Relaxed crystal structures

TlCu2Te3 (Cc), relaxed in r2SCAN+rVV10:
{"group": "Cc", "cell": {"a": 7.488, "b": 12.951, "c": 7.424, "beta": 109.01}, "sites": [["Tl", "4a", 0, 0.0906, 0], ["Cu", "4a", 0.0064, 0.2546, 0.519], ["Cu", "4a", 0.0144, 0.418, 0.0178], ["Te", "4a", 0.0967, 0.4176, 0.3774], ["Te", "4a", 0.1507, 0.2703, 0.879], ["Te", "4a", 0.1561, 0.1003, 0.4122]]}
